Relaxed crystal structures

LiSbBr4 (P2/m), relaxed in HSE06+D3:
{"group": "P2/m", "cell": {"a": 6.782, "b": 3.957, "c": 6.581, "beta": 108.99}, "sites": [["Li", "1a", 0, 0, 0], ["Sb", "1e", 0.5, 0.5, 0], ["Br", "2m", 0.2461, 0, 0.7366], ["Br", "2n", 0.2346, 0.5, 0.2392]]}

LiGaBr4 (P21/c), relaxed in HSE06+D3:
{"group": "P2_1/c", "cell": {"a": 7.317, "b": 6.672, "c": 13.365, "beta": 92.81}, "sites": [["Li", "4e", 0.1464, 0.9899, 0.3731], ["Ga", "4e", 0.7013, 0.3225, 0.9005], ["Br", "4e", 0.6882, 0.1715, 0.0564], ["Br", "4e", 0.8118, 0.6489, 0.934], ["Br", "4e", 0.9385, 0.1737, 0.8131], ["Br", "4e", 0.4296, 0.3145, 0.8049]]}

CuGaBr4 (P-42c), relaxed in HSE06+D3:
{"group": "P-42c", "cell": {"a": 5.591, "c": 10.638}, "sites": [["Cu", "2e", 0, 0, 0], ["Ga", "2b", 0.5, 0, 0.25], ["Br", "8n", 0.2635, 0.2527, 0.1262]]}

LiAuBr4 (C2/c), relaxed in HSE06+D3:
{"group": "I2/a", "cell": {"a": 8, "b": 10.494, "c": 7.66, "beta": 80.49}, "sites": [["Au", "4a", 0, 0, 0], ["Li", "4d", 0.75, 0.75, 0.25], ["Br", "8f", 0.7997, 0.9948, 0.2768], ["Br", "8f", 0.992, 0.7686, 0.9757]]}

PdPtBr4 (C2/c), relaxed in HSE06+D3:
{"group": "I2/a", "cell": {"a": 6.766, "b": 12.896, "c": 6.815, "beta": 88.61}, "sites": [["Pt", "4a", 0, 0, 0], ["Pd", "4d", 0.75, 0.75, 0.25], ["Br", "8f", 0.9325, 0.9103, 0.3061], ["Br", "8f", 0.0553, 0.8391, 0.8227]]}

PdPtBr4 (P41), relaxed in HSE06+D3:
{"group": "P4_1", "cell": {"a": 6.806, "c": 12.885}, "sites": [["Pt", "4a", 0.0002, 0.7486, 0], ["Pd", "4a", 0.5002, 0.7482, 0.0004], ["Br", "4a", 0.9282, 0.0537, 0.9107], ["Br", "4a", 0.0548, 0.57, 0.8397], ["Br", "4a", 0.5681, 0.4427, 0.9108], ["Br", "4a", 0.4444, 0.9296, 0.8394]]}

PdPtBr4 (R-3), relaxed in HSE06+D3:
{"group": "R-3", "cell": {"a": 12.99, "c": 9.666}, "sites": [["Pd", "9d", 0.5, 0, 0.5], ["Pt", "9e", 0.5, 0, 0], ["Br", "18f", 0.1807, 0.0266, 0.329], ["Br", "18f", 0.7416, 0.9547, 0.1266]]}

BePdBr4 (C2/c), relaxed in HSE06+D3:
{"group": "C2/c", "cell": {"a": 9.354, "b": 7.546, "c": 8.74, "beta": 97.08}, "sites": [["Pd", "4c", 0.25, 0.25, 0], ["Be", "4e", 0, 0.0891, 0.25], ["Br", "8f", -0.0012, 0.2536, 0.0447], ["Br", "8f", 0.7941, 0.9515, 0.22]]}

BePtBr4 (C2/c), relaxed in HSE06+D3:
{"group": "C2/c", "cell": {"a": 9.298, "b": 7.51, "c": 8.913, "beta": 96.95}, "sites": [["Pt", "4c", 0.25, 0.25, 0], ["Be", "4e", 0, 0.0841, 0.25], ["Br", "8f", -0.0016, 0.2493, 0.0478], ["Br", "8f", 0.7939, 0.9433, 0.2201]]}

PtBr2 (R-3m), relaxed in HSE06+D3:
{"group": "R-3m", "cell": {"a": 13.474, "c": 8.923}, "sites": [["Pt", "18h", 0.1712, 0.0856, 0.1627], ["Br", "18f", 0.2524, 0, 0], ["Br", "18h", 0.0853, 0.1706, 0.3191]]}

PdPtBr4 (R3m), relaxed in HSE06+D3:
{"group": "R3m", "cell": {"a": 13.453, "c": 8.934}, "sites": [["Pt", "9b", 0.1706, 0.0853, 0.1627], ["Pd", "9b", 0.8298, 0.9149, 0.8397], ["Br", "18c", 0.2534, 0.0004, 0.0024], ["Br", "9b", 0.0853, 0.1706, 0.3198], ["Br", "9b", 0.9144, 0.8288, 0.6821]]}

PdPtBr4 (P2/c), relaxed in HSE06+D3:
{"group": "P2/c", "cell": {"a": 12.494, "b": 3.846, "c": 6.856, "beta": 103.86}, "sites": [["Pd", "2a", 0, 0, 0], ["Pt", "2b", 0.5, 0.5, 0], ["Br", "4g", 0.1355, 0.133, 0.3092], ["Br", "4g", 0.635, 0.6332, 0.309]]}

PdPtBr4 (P-1), relaxed in HSE06+D3:
{"group": "P-1", "cell": {"a": 5.759, "b": 3.995, "c": 6.752, "alpha": 89.97, "beta": 107.32, "gamma": 89.42}, "sites": [["Pd", "1a", 0, 0, 0], ["Pt", "1g", 0, 0.5, 0.5], ["Br", "2i", 0.2612, 0.2536, 0.3157], ["Br", "2i", 0.2611, 0.2523, 0.817]]}
